Relaxed structures from a DFT study of Si on O's site in HfZrO4 (P21)

They can include metastable forms and reference structures, such as a clean host or a free molecule. Learned potentials proposed many of the starting structures, and made any amorphous part.

A periodic cell (Hf16O63SiZr16, charge -2), relaxed in r2SCAN:
96
Lattice="-0.0046 0 10.5321 10.0993 0 5.2652 -0.0023 10.1551 5.266" pbc="T T T"
Si 1.792 0.259 2.409
Zr 1.153 2.696 2.49
O 2.905 3.259 3.373
O 0.192 6.39 3.862
O 5.36 1.33 3.955
O 0.101 1.435 3.994
O 0.171 3.902 4.081
O 7.933 0.704 4.548
O 2.879 5.783 4.563
O 3.09 0.71 4.812
Hf 3.903 2.55 5.137
Hf 1.229 0.038 5.338
Hf 6.271 0.031 5.487
Hf 1.179 5.135 5.455
O 2.08 8.165 5.785
O 7.219 3.268 5.948
O 2.19 3.277 5.96
O 9.854 1.358 6.393
O 4.908 1.311 6.549
O 4.848 6.345 6.456
O 4.877 3.828 6.695
O 2.122 0.691 7.211
O 7.258 0.717 7.187
O 2.142 5.743 7.204
O 7.205 5.796 7.173
Zr 1.176 2.558 7.712
Zr 6.219 7.607 7.719
Zr 1.222 7.747 7.686
Zr 6.25 2.543 7.767
Zr 9.064 0.035 8.039
Zr 3.861 0.028 8.05
Zr 3.849 5.104 8.085
Zr 8.917 5.132 8.072
Zr 4.101 10.114 8.137
O 3.099 8.011 8.534
O 2.897 3.216 8.607
O 7.95 3.29 8.605
O 7.937 8.297 8.56
O 0.151 1.302 9.086
O 5.282 6.314 9.146
O 0.215 6.384 9.135
O 5.212 1.276 9.156
O 0.205 3.837 9.306
O 5.229 3.796 9.356
O 0.107 8.87 9.373
O 5.321 8.863 9.361
O 2.825 0.723 9.849
O 7.875 0.779 9.821
O 7.901 5.791 9.843
O 2.898 5.727 9.893
Hf 8.897 7.625 10.329
Hf 3.839 2.532 10.388
Hf 8.915 2.591 10.389
Hf 3.893 7.591 10.36
Hf 6.228 0.024 10.671
Hf 1.147 5.117 10.684
Hf 6.208 5.077 10.709
O 2.173 3.305 11.241
O 7.197 3.281 11.233
O 2.186 8.339 11.153
O 7.178 8.301 11.195
O 9.89 1.3 11.741
O 4.847 6.346 11.748
O 9.895 6.371 11.744
O 4.86 1.282 11.754
O 9.718 8.864 11.762
O 4.832 3.814 11.943
O 9.906 3.839 11.927
O 4.856 8.912 11.935
O 7.178 0.714 12.453
O 2.124 5.787 12.464
O 7.198 5.775 12.463
Zr 6.225 2.58 13.004
Zr 6.24 7.646 12.992
Zr 1.168 7.664 12.954
Zr 8.91 0.029 13.271
Zr 3.853 5.097 13.335
Zr 8.944 5.14 13.322
O 7.943 3.267 13.842
O 2.906 8.313 13.815
O 7.932 8.321 13.855
O 5.232 6.367 14.396
O 0.159 8.887 14.48
O 5.246 3.845 14.589
O 5.235 8.907 14.579
O 7.905 5.804 15.097
Hf 8.909 2.577 15.601
Hf 3.864 7.615 15.606
Hf 8.899 7.634 15.625
Hf 1.083 10.13 15.842
Hf 6.215 5.078 15.966
O 7.236 8.377 16.487
O 9.894 6.4 17.004
O 9.84 3.892 17.144
O 9.922 8.928 17.149
O 4.871 8.865 17.156

A periodic cell (Hf16O63SiZr16), relaxed in r2SCAN:
96
Lattice="-0.0046 0 10.5321 10.0993 0 5.2652 -0.0023 10.1551 5.266" pbc="T T T"
Zr 1.176 2.829 2.39
Si 1.669 0.339 2.586
O 2.885 3.29 3.383
O 0.544 1.167 3.715
O 5.323 1.308 3.941
O 0.161 6.336 3.869
O 0.16 3.799 4.072
O 7.907 0.706 4.552
O 2.83 5.848 4.566
O 3.027 0.69 4.765
Hf 3.887 2.547 5.136
Hf 6.244 0.019 5.487
Hf 1.165 5.091 5.457
O 7.202 3.265 5.947
O 2.161 8.396 5.918
O 2.193 3.282 5.974
O 9.811 1.37 6.415
O 4.869 1.303 6.547
O 4.847 6.357 6.466
O 4.857 3.833 6.675
O 7.21 0.696 7.202
O 2.151 5.789 7.179
O 7.194 5.789 7.17
O 2.138 0.677 7.261
Zr 1.175 2.559 7.72
Zr 6.216 2.558 7.745
Zr 6.223 7.597 7.728
Zr 1.203 7.737 7.709
Zr 3.87 0.01 8.104
Zr 3.839 5.107 8.075
Zr 8.883 5.107 8.064
Zr 4.08 10.098 8.152
O 2.899 3.218 8.6
O 7.962 3.229 8.582
O 3.071 8.068 8.566
O 7.934 8.302 8.575
O 0.122 1.287 9.068
O 0.2 6.383 9.124
O 5.234 1.269 9.18
O 5.267 6.323 9.155
O 0.199 3.83 9.295
O 5.242 3.797 9.338
O 0.142 8.879 9.371
O 5.305 8.872 9.365
O 7.987 0.759 9.803
O 7.879 5.767 9.829
O 2.793 0.743 9.93
O 2.886 5.75 9.878
Hf 8.87 7.591 10.337
Hf 3.855 2.532 10.38
Hf 8.87 2.573 10.382
Hf 3.893 7.586 10.37
Hf 1.012 0.009 10.63
Hf 1.13 5.147 10.648
Hf 6.255 0.02 10.685
Hf 6.183 5.084 10.708
Hf 1.251 10.113 10.763
O 2.18 3.321 11.199
O 7.23 3.28 11.22
O 2.192 8.292 11.22
O 7.161 8.298 11.204
O 9.945 1.287 11.639
O 9.907 6.356 11.735
O 4.846 1.264 11.774
O 4.826 6.342 11.765
O 9.695 8.83 11.774
O 4.843 3.809 11.938
O 9.893 3.819 11.929
O 4.84 8.909 11.961
O 7.212 0.752 12.424
O 2.089 5.718 12.48
O 7.191 5.782 12.45
Zr 6.207 2.576 13.014
Zr 1.168 7.608 13.018
Zr 6.217 7.631 13.001
Zr 8.892 -0.001 13.285
Zr 8.929 5.132 13.31
Zr 8.957 10.126 13.26
Zr 3.852 5.109 13.352
O 7.918 3.28 13.841
O 2.894 8.314 13.865
O 7.923 8.325 13.859
O 5.221 6.364 14.413
O 0.161 8.872 14.542
O 5.227 3.835 14.589
O 5.233 8.901 14.615
O 7.899 5.818 15.095
Hf 8.877 2.581 15.582
Hf 3.853 7.635 15.641
Hf 8.907 7.626 15.628
Hf 6.203 5.085 15.955
O 7.268 8.398 16.503
O 9.886 6.403 17.004
O 9.828 3.914 17.107
O 4.908 8.883 17.183
O 9.944 8.906 17.209

A periodic cell (Hf16O63SiZr16, charge +2), relaxed in r2SCAN:
96
Lattice="-0.0046 0 10.5321 10.0993 0 5.2652 -0.0023 10.1551 5.266" pbc="T T T"
Zr 1.202 2.936 2.396
Si 1.626 0.503 2.881
O 2.93 3.295 3.39
O 0.336 1.256 3.759
O 5.217 1.293 3.911
O 0.164 6.356 3.889
O 0.165 3.855 4.062
O 2.679 0.513 4.324
O 2.842 5.849 4.544
O 7.926 0.726 4.594
Hf 3.921 2.623 5.123
Hf 6.239 0.021 5.472
Hf 1.178 5.111 5.462
O 7.213 3.24 5.936
O 2.194 3.266 5.95
O 2.202 8.386 5.93
O 4.814 1.279 6.461
O 10.072 1.319 6.498
O 4.867 6.342 6.454
O 4.848 3.824 6.632
O 2.186 0.709 7.175
O 7.203 0.725 7.192
O 2.166 5.816 7.173
O 7.206 5.769 7.158
Zr 1.18 2.571 7.727
Zr 6.228 2.581 7.724
Zr 6.282 7.568 7.715
Zr 1.197 7.747 7.719
Zr 4.164 10.061 8.034
Zr 3.89 0.007 8.091
Zr 3.851 5.116 8.056
Zr 8.894 5.12 8.072
O 2.906 3.237 8.589
O 7.955 3.243 8.591
O 3.04 8.223 8.55
O 7.957 8.303 8.596
O 0.171 1.271 9.106
O 5.245 1.278 9.135
O 0.196 6.388 9.108
O 5.248 6.355 9.14
O 0.213 3.828 9.285
O 5.252 3.818 9.312
O 5.329 8.909 9.297
O 0.151 8.894 9.402
O 7.964 0.764 9.822
O 2.867 5.819 9.84
O 7.872 5.805 9.817
O 2.831 0.739 9.907
Hf 3.881 7.609 10.346
Hf 3.875 2.552 10.353
Hf 8.9 2.585 10.367
Hf 8.892 7.605 10.366
Hf 1.137 5.154 10.622
Hf 6.269 0.009 10.658
Hf 6.193 5.089 10.695
Hf 1.117 10.057 10.901
O 2.2 3.338 11.182
O 7.253 3.278 11.231
O 7.195 8.347 11.217
O 2.186 8.284 11.252
O 4.847 1.248 11.736
O 9.877 1.277 11.721
O 4.823 6.351 11.741
O 9.907 6.367 11.741
O 9.779 8.866 11.831
O 4.865 3.8 11.923
O 9.915 3.821 11.914
O 4.844 8.908 11.916
O 7.196 5.788 12.44
O 7.159 0.701 12.472
O 2.072 5.655 12.492
Zr 6.24 2.573 12.999
Zr 1.191 7.567 13.047
Zr 6.216 7.625 12.982
Zr 8.877 0.013 13.34
Zr 3.878 5.105 13.328
Zr 8.931 5.119 13.301
Zr 8.878 10.122 13.294
O 7.953 3.244 13.87
O 2.901 8.327 13.866
O 7.927 8.336 13.859
O 5.238 6.359 14.397
O 5.259 3.832 14.576
O 0.188 8.884 14.578
O 5.251 8.9 14.584
O 7.912 5.816 15.079
Hf 8.933 2.56 15.606
Hf 3.882 7.606 15.616
Hf 8.909 7.596 15.627
Hf 6.232 5.081 15.939
Hf 1.11 10.104 15.895
O 7.283 8.383 16.494
O 9.903 6.395 17.002
O 9.798 3.904 17.081
O 4.938 8.848 17.15
O 9.925 8.88 17.27

A periodic cell (Hf16O63SiZr16, charge +4), relaxed in r2SCAN:
96
Lattice="-0.0046 0 10.5321 10.0993 0 5.2652 -0.0023 10.1551 5.266" pbc="T T T"
Zr 1.125 2.677 2.534
Zr 3.949 0.04 3.297
O 2.922 3.162 3.347
O 0.23 1.287 3.869
O 0.172 6.354 3.869
O 5.358 1.334 4.031
O 0.21 3.844 4.05
O 2.83 5.777 4.519
O 7.999 0.69 4.626
O 2.798 0.826 4.671
Hf 3.905 2.637 5.185
Hf 6.305 0.02 5.527
Hf 1.143 5.117 5.452
O 2.298 8.607 5.873
O 7.239 3.286 5.983
O 2.207 3.358 6.015
O 4.872 6.372 6.435
O 4.842 1.278 6.519
O 10.007 1.32 6.526
O 4.874 3.835 6.683
O 2.197 5.936 7.133
O 7.229 0.738 7.231
O 7.198 5.832 7.185
O 2.122 0.708 7.276
Zr 1.158 2.579 7.721
Zr 6.208 7.612 7.722
Zr 6.225 2.566 7.77
Zr 1.169 7.653 7.787
Zr 3.85 5.114 8.041
Zr 8.896 5.117 8.047
Zr 8.936 0.024 8.101
O 2.867 3.248 8.64
O 7.95 3.264 8.618
O 7.883 8.309 8.592
O 2.877 8.357 8.679
O 0.141 1.29 9.102
O 0.187 6.383 9.129
O 5.202 6.362 9.107
O 5.157 1.284 9.169
O 0.174 3.823 9.321
O 5.254 3.847 9.312
O 0.178 8.913 9.346
O 5.276 8.873 9.388
O 7.916 0.77 9.843
O 2.841 5.782 9.826
O 7.889 5.808 9.827
O 2.823 0.629 10.036
Hf 3.889 2.668 10.348
Hf 8.862 7.567 10.347
Hf 8.921 2.584 10.363
Hf 3.85 7.545 10.411
Hf 6.263 0.017 10.637
Hf 1.148 5.077 10.693
Hf 6.231 5.075 10.702
Hf 1.102 10.153 10.771
O 7.23 3.253 11.248
O 2.191 8.377 11.247
O 2.178 3.236 11.275
O 7.26 8.358 11.263
O 4.63 1.19 11.729
O 9.852 1.289 11.747
O 4.854 6.315 11.732
O 9.903 6.397 11.752
O 4.863 3.773 11.909
O 9.897 3.844 11.912
O 4.877 8.877 11.941
O 9.939 8.923 11.907
O 2.135 5.758 12.439
O 7.211 5.781 12.445
O 7.067 0.695 12.473
Zr 6.244 2.579 13.033
Zr 1.163 7.598 12.97
Zr 6.254 7.61 13.005
Zr 8.819 0.004 13.278
Zr 3.847 5.038 13.292
Zr 8.916 5.115 13.326
Zr 3.878 10.118 13.265
O 2.874 8.293 13.841
O 7.918 3.251 13.9
O 7.938 8.363 13.892
O 5.217 6.327 14.357
O 0.089 8.858 14.532
O 5.227 3.842 14.597
O 5.229 8.883 14.577
O 7.892 5.844 15.085
Hf 3.893 7.476 15.501
Hf 8.906 2.583 15.643
Hf 8.894 7.628 15.636
Hf 0.826 10.152 15.812
Hf 6.243 5.079 15.961
O 7.174 8.393 16.494
Si 3.304 10.035 16.743
O 9.892 6.363 16.983
O 4.645 8.973 17.086
O 9.884 3.844 17.19
O 9.87 8.896 17.191

A periodic cell (Hf16O63SiZr16, charge -1, atomic moments summing to 0.7 μB), relaxed in r2SCAN:
96
Lattice="-0.0046 0 10.5321 10.0993 0 5.2652 -0.0023 10.1551 5.266" pbc="T T T"
Si 1.805 0.307 2.422
Zr 1.151 2.782 2.454
O 2.895 3.283 3.38
O 0.242 1.345 3.907
O 0.18 6.371 3.868
O 5.351 1.325 3.959
O 0.162 3.874 4.077
O 7.923 0.699 4.555
O 2.858 5.812 4.566
O 3.028 0.699 4.77
Hf 3.891 2.546 5.129
Hf 1.218 0.01 5.434
Hf 6.263 0.02 5.497
Hf 1.173 5.118 5.46
O 2.109 8.265 5.844
O 7.204 3.259 5.945
O 2.188 3.274 5.967
O 9.819 1.363 6.409
O 4.88 1.301 6.546
O 4.847 6.347 6.462
O 4.863 3.826 6.68
O 2.122 0.682 7.239
O 7.229 0.699 7.205
O 2.147 5.76 7.196
O 7.197 5.781 7.172
Zr 1.174 2.564 7.72
Zr 6.229 7.591 7.722
Zr 1.221 7.743 7.701
Zr 6.229 2.549 7.755
Zr 9.015 0.017 8.023
Zr 3.863 0.016 8.077
Zr 3.848 5.104 8.081
Zr 8.903 5.125 8.069
Zr 4.157 10.1 8.149
O 2.898 3.216 8.606
O 7.96 3.253 8.585
O 3.086 8.039 8.556
O 7.94 8.29 8.566
O 0.132 1.3 9.08
O 0.213 6.386 9.132
O 5.221 1.269 9.167
O 5.277 6.314 9.151
O 0.205 3.836 9.3
O 5.239 3.792 9.343
O 0.133 8.886 9.368
O 5.329 8.852 9.377
O 7.923 0.756 9.817
O 7.893 5.782 9.836
O 2.807 0.73 9.884
O 2.896 5.731 9.889
Hf 8.888 7.61 10.336
Hf 3.847 2.531 10.383
Hf 8.922 2.558 10.36
Hf 3.893 7.584 10.371
Hf 6.241 0.016 10.675
Hf 1.139 5.131 10.669
Hf 6.204 5.071 10.708
O 2.172 3.303 11.228
O 7.229 3.265 11.217
O 2.187 8.326 11.184
O 7.176 8.294 11.205
O 9.901 1.289 11.718
O 9.901 6.369 11.744
O 4.857 1.272 11.762
O 4.844 6.34 11.757
O 9.71 8.862 11.772
O 4.843 3.809 11.937
O 9.902 3.828 11.923
O 4.85 8.907 11.95
O 7.181 0.714 12.448
O 2.111 5.758 12.471
O 7.197 5.77 12.458
Zr 6.228 2.58 12.997
Zr 1.169 7.637 12.981
Zr 6.232 7.636 12.998
Zr 8.896 0.013 13.281
Zr 3.856 5.102 13.343
Zr 8.942 5.134 13.315
O 7.936 3.269 13.84
O 2.903 8.309 13.836
O 7.936 8.323 13.853
O 5.23 6.364 14.404
O 0.156 8.879 14.501
O 5.239 3.839 14.583
O 5.234 8.902 14.595
O 7.905 5.808 15.095
Hf 8.891 2.582 15.594
Hf 3.857 7.621 15.621
Hf 8.908 7.631 15.62
Hf 1.028 10.153 15.844
Hf 6.207 5.078 15.957
O 7.253 8.375 16.491
O 9.889 6.403 17.004
O 9.828 3.908 17.122
O 4.896 8.864 17.167
O 9.929 8.917 17.176

A periodic cell (Hf16O63SiZr16, charge +1, atomic moments summing to 0.7 μB), relaxed in r2SCAN:
96
Lattice="-0.0046 0 10.5321 10.0993 0 5.2652 -0.0023 10.1551 5.266" pbc="T T T"
Zr 1.178 2.882 2.401
Si 1.749 0.479 2.849
O 2.907 3.304 3.381
O 0.378 1.25 3.796
O 5.246 1.308 3.916
O 0.169 6.361 3.882
O 0.159 3.852 4.063
O 2.726 0.572 4.391
O 7.909 0.728 4.573
O 2.843 5.843 4.551
Hf 3.908 2.599 5.105
Hf 6.236 0.015 5.471
Hf 1.179 5.108 5.461
O 7.204 3.247 5.933
O 2.185 8.382 5.927
O 2.19 3.261 5.95
O 4.809 1.273 6.463
O 9.934 1.343 6.462
O 4.859 6.335 6.457
O 4.844 3.814 6.636
O 2.171 0.708 7.191
O 7.203 0.708 7.194
O 2.161 5.799 7.178
O 7.203 5.771 7.158
Zr 1.176 2.573 7.731
Zr 6.228 2.562 7.72
Zr 6.271 7.571 7.722
Zr 1.206 7.751 7.725
Zr 4.182 10.069 8.013
Zr 3.881 0.004 8.09
Zr 3.851 5.109 8.061
Zr 8.894 5.124 8.069
O 2.904 3.228 8.593
O 7.956 3.238 8.58
O 3.04 8.171 8.561
O 7.96 8.299 8.59
O 0.167 1.283 9.111
O 5.237 1.271 9.127
O 5.255 6.336 9.138
O 0.199 6.385 9.113
O 0.208 3.834 9.287
O 5.25 3.806 9.317
O 5.323 8.875 9.33
O 0.144 8.884 9.403
O 7.975 0.766 9.813
O 7.877 5.799 9.817
O 2.821 0.734 9.922
O 2.874 5.793 9.851
Hf 3.88 7.609 10.35
Hf 3.866 2.545 10.358
Hf 8.902 2.581 10.364
Hf 8.895 7.608 10.362
Hf 6.281 0.006 10.649
Hf 1.138 5.152 10.634
Hf 6.194 5.088 10.694
Hf 1.121 10.089 10.869
O 2.19 3.332 11.192
O 7.253 3.282 11.22
O 2.188 8.308 11.246
O 7.192 8.332 11.212
O 4.883 1.259 11.711
O 9.879 1.287 11.728
O 4.83 6.348 11.741
O 9.909 6.365 11.738
O 9.761 8.858 11.828
O 4.86 3.803 11.926
O 9.913 3.823 11.917
O 4.846 8.907 11.932
O 7.197 5.786 12.44
O 7.18 0.708 12.455
O 2.087 5.702 12.481
Zr 6.239 2.571 12.994
Zr 1.184 7.594 13.037
Zr 6.227 7.632 12.984
Zr 8.885 0.017 13.342
Zr 3.869 5.11 13.325
Zr 8.933 5.124 13.299
Zr 8.941 10.145 13.286
O 7.943 3.259 13.852
O 2.903 8.322 13.866
O 7.93 8.34 13.859
O 5.233 6.362 14.398
O 5.242 3.835 14.576
O 0.189 8.899 14.588
O 5.25 8.899 14.582
O 7.905 5.815 15.08
Hf 8.918 2.571 15.602
Hf 3.875 7.615 15.62
Hf 8.906 7.602 15.622
Hf 6.219 5.079 15.941
Hf 1.086 10.133 15.943
O 7.287 8.384 16.497
O 9.899 6.401 17.005
O 9.803 3.912 17.085
O 4.944 8.831 17.127
O 9.927 8.895 17.26

A periodic cell (Hf16O63SiZr16, charge +3, atomic moments summing to 0.7 μB), relaxed in r2SCAN:
96
Lattice="-0.0046 0 10.5321 10.0993 0 5.2652 -0.0023 10.1551 5.266" pbc="T T T"
Zr 1.152 2.627 2.502
Zr 3.918 0.022 3.289
O 2.92 3.191 3.347
O 0.207 1.28 3.873
O 0.176 6.35 3.865
O 5.356 1.341 4.022
O 0.21 3.83 4.053
O 2.834 5.79 4.53
O 7.979 0.695 4.612
O 2.774 0.86 4.706
Hf 3.897 2.634 5.176
Hf 1.145 5.112 5.444
Hf 1.108 0.006 5.5
Hf 6.28 0.02 5.508
O 2.301 8.598 5.908
O 7.233 3.288 5.983
O 2.209 3.365 6.024
O 4.867 6.366 6.439
O 4.831 1.28 6.516
O 9.913 1.33 6.519
O 4.874 3.832 6.685
O 2.188 5.926 7.145
O 7.206 0.722 7.229
O 7.203 5.832 7.186
O 2.108 0.704 7.298
Zr 1.157 2.579 7.727
Zr 6.199 7.624 7.714
Zr 6.222 2.558 7.767
Zr 1.166 7.657 7.779
Zr 3.847 5.109 8.042
Zr 8.903 5.108 8.047
Zr 8.926 0.026 8.101
O 2.872 3.236 8.639
O 7.944 3.263 8.613
O 7.895 8.305 8.585
O 2.878 8.336 8.686
O 0.142 1.299 9.117
O 5.205 6.35 9.104
O 0.189 6.382 9.127
O 5.163 1.282 9.161
O 0.174 3.829 9.318
O 5.252 3.838 9.316
O 0.182 8.912 9.346
O 5.298 8.847 9.378
O 7.904 0.77 9.839
O 2.846 5.774 9.832
O 7.895 5.807 9.829
O 2.863 0.6 10.033
Hf 8.871 7.577 10.338
Hf 8.924 2.579 10.357
Hf 3.89 2.655 10.356
Hf 3.858 7.543 10.41
Hf 0.836 0.032 10.599
Hf 6.245 0.014 10.645
Hf 1.148 5.079 10.697
Hf 6.236 5.072 10.698
O 7.23 3.258 11.242
O 2.197 8.382 11.25
O 2.174 3.246 11.257
O 7.263 8.358 11.256
O 4.664 1.204 11.725
O 4.861 6.317 11.733
O 9.906 6.397 11.746
O 9.854 1.294 11.752
O 4.856 3.779 11.912
O 9.897 3.845 11.914
O 4.869 8.879 11.927
O 9.926 8.922 11.908
O 2.143 5.773 12.437
O 7.213 5.781 12.444
O 7.083 0.694 12.468
Zr 6.229 2.567 13.027
Zr 1.165 7.61 12.978
Zr 6.257 7.618 12.993
Zr 8.828 0.004 13.289
Zr 3.849 5.049 13.303
Zr 8.915 5.115 13.325
Zr 3.873 10.125 13.269
O 2.886 8.289 13.845
O 7.911 3.253 13.888
O 7.947 8.348 13.886
O 5.226 6.335 14.362
O 0.115 8.866 14.545
O 5.253 8.884 14.545
O 5.228 3.849 14.599
O 7.897 5.836 15.09
Hf 3.909 7.503 15.504
Hf 8.895 2.591 15.634
Hf 8.899 7.629 15.637
Hf 6.24 5.083 15.966
O 7.191 8.392 16.49
Si 3.27 10.053 16.804
O 9.897 6.365 16.987
O 4.681 8.958 17.03
O 9.892 3.842 17.188
O 9.874 8.896 17.194

A periodic cell (Hf16O63SiZr16, charge +6), relaxed in r2SCAN:
96
Lattice="-0.0046 0 10.5321 10.0993 0 5.2652 -0.0023 10.1551 5.266" pbc="T T T"
Zr 1.23 2.579 2.501
O 2.937 3.247 3.339
O 0.207 1.232 3.795
O 0.161 6.332 3.804
O 5.271 1.248 3.955
O 0.243 3.781 4.004
O 7.919 0.756 4.583
O 2.717 0.94 4.629
Hf 3.922 2.626 5.098
Hf 1.119 5.047 5.377
Hf 1.069 0.043 5.453
O 7.32 3.415 5.939
O 2.297 3.468 6.057
O 4.942 6.457 6.409
O 10.072 1.277 6.466
O 4.852 1.242 6.593
O 4.909 3.869 6.561
O 0.034 8.909 6.692
O 2.405 6.206 6.771
O 7.306 0.89 7.144
O 7.218 5.805 7.134
O 2.06 0.808 7.175
Zr 6.333 2.658 7.569
Zr 1.161 2.568 7.695
Zr 1.166 7.584 7.796
Zr 3.825 5.068 7.917
Zr 6.206 7.599 7.855
Zr 8.928 0.009 8.028
Zr 8.888 5.083 7.994
O 2.817 3.331 8.632
O 7.913 3.364 8.636
Zr 3.83 10.05 8.573
O 7.854 8.405 8.723
O 2.737 8.356 8.827
O 0.191 1.271 9.12
O 5.144 6.218 9.052
O 0.127 6.342 9.074
O 5.248 3.624 9.219
O 0.16 3.803 9.307
O 0.078 8.866 9.353
O 2.702 5.826 9.567
O 5.171 8.75 9.603
O 2.926 0.745 9.736
O 7.886 0.913 9.709
O 7.85 5.903 9.742
Hf 8.936 2.571 10.315
Hf 3.779 2.689 10.339
Hf 8.917 7.577 10.349
Hf 3.75 7.359 10.491
Hf 1.06 0.016 10.585
Hf 6.281 4.951 10.572
Hf 1.129 5.061 10.645
Hf 6.288 10.113 10.823
O 5.07 1.199 10.936
O 7.318 3.294 11.261
O 2.238 3.455 11.32
O 2.45 8.69 11.434
O 7.496 8.484 11.456
O 4.98 6.205 11.644
O 9.838 1.287 11.703
O 9.948 6.346 11.726
O 4.888 3.668 11.869
O 9.945 3.822 11.872
O 2.373 6.086 12.102
O 2.845 0.833 12.206
O 5.069 8.767 12.165
O 7.302 5.765 12.294
O 7.213 0.685 12.397
Zr 6.305 2.489 12.966
Zr 6.403 7.433 12.999
Zr 1.113 7.569 12.951
Zr 3.593 9.831 13.055
Zr 3.894 5.008 13.183
Zr 8.918 5.02 13.265
Zr 8.879 0.007 13.352
O 7.937 3.229 13.871
O 2.733 8.207 13.943
O 7.594 8.668 14.191
O 5.109 6.436 14.33
O 5.288 3.865 14.517
O 0.154 8.873 14.613
O 2.72 5.665 14.815
O 7.767 6.007 14.866
O 4.769 9.189 15.016
Hf 8.945 2.523 15.63
Hf 3.622 7.245 15.605
Hf 8.91 7.583 15.634
Hf 6.232 5.166 15.896
Hf 6.583 9.913 15.887
Si 3.853 10.063 16.277
O 2.594 8.814 16.453
O 7.298 8.24 16.683
O 9.908 6.319 16.937
O 9.95 3.795 17.194
O 9.926 8.872 17.198
O 4.908 9.233 17.466

A periodic cell (Hf16O63SiZr16, charge +5, atomic moments summing to 0.5 μB), relaxed in r2SCAN:
96
Lattice="-0.0046 0 10.5321 10.0993 0 5.2652 -0.0023 10.1551 5.266" pbc="T T T"
O 2.705 0.709 1.786
Zr 1.255 2.558 2.486
O 2.958 3.258 3.291
O 0.202 1.241 3.802
O 0.182 6.341 3.786
O 5.262 1.253 3.885
O 0.253 3.785 3.986
O 7.925 0.753 4.583
O 2.693 0.954 4.645
Hf 3.936 2.635 5.07
Hf 1.125 5.05 5.357
Hf 1.069 0.03 5.471
O 7.307 3.397 5.944
O 2.547 8.768 5.916
O 2.291 3.449 6.013
O 4.852 1.253 6.439
O 4.935 6.444 6.401
O 10.032 1.283 6.472
O 4.91 3.857 6.559
O 2.392 6.176 6.768
O 7.236 5.839 7.127
O 2.075 0.751 7.217
O 7.296 0.856 7.151
Zr 6.272 2.596 7.633
Zr 1.175 2.55 7.679
Zr 1.152 7.591 7.761
Zr 6.197 7.608 7.848
Zr 3.839 5.075 7.89
Zr 8.927 0.025 8.039
Zr 8.906 5.084 7.981
O 2.856 3.287 8.562
O 7.927 3.349 8.601
O 7.839 8.419 8.717
Zr 3.811 10.018 8.654
O 2.769 8.259 8.764
O 5.145 6.239 9.044
O 0.191 1.275 9.121
O 0.148 6.34 9.065
O 5.279 3.696 9.216
O 0.161 3.796 9.287
O 0.09 8.87 9.347
O 2.728 5.724 9.573
O 7.883 0.921 9.718
O 7.873 5.896 9.735
O 5.137 8.742 9.68
O 2.896 0.761 9.86
Hf 8.94 2.585 10.297
Hf 3.834 2.685 10.278
Hf 8.934 7.58 10.322
Hf 3.677 7.304 10.478
Hf 1.034 0.028 10.601
Hf 1.124 5.029 10.647
Hf 6.286 4.995 10.579
Hf 6.297 10.098 10.821
O 4.994 1.208 11.161
O 7.304 3.296 11.23
O 2.223 3.361 11.248
O 2.336 8.588 11.31
O 7.484 8.442 11.421
O 9.845 1.296 11.707
O 4.995 6.275 11.653
O 9.946 6.347 11.709
O 4.885 3.728 11.835
O 9.951 3.825 11.857
O 10.09 8.911 11.942
O 2.392 6.047 12.088
O 7.301 5.75 12.309
O 5.136 8.877 12.288
O 7.22 0.697 12.395
Zr 6.275 2.499 12.938
Zr 1.182 7.617 12.936
Zr 6.418 7.461 12.998
Zr 3.927 5.044 13.184
Zr 3.775 10.057 13.201
Zr 8.885 0.019 13.349
Zr 8.927 5.017 13.262
O 7.932 3.222 13.852
O 2.821 8.26 13.877
O 7.619 8.665 14.184
O 5.14 6.451 14.338
O 5.301 3.877 14.5
O 0.17 8.876 14.596
O 2.727 5.687 14.797
O 7.796 5.992 14.886
O 4.742 9.213 15.132
Hf 8.92 2.53 15.624
Hf 3.63 7.267 15.578
Hf 8.913 7.594 15.645
Hf 6.255 5.151 15.91
Hf 6.55 9.967 15.905
Si 3.794 10.051 16.389
O 7.267 8.273 16.657
O 9.93 6.327 16.932
O 9.965 3.797 17.183
O 9.896 8.877 17.206
O 4.855 9.191 17.542
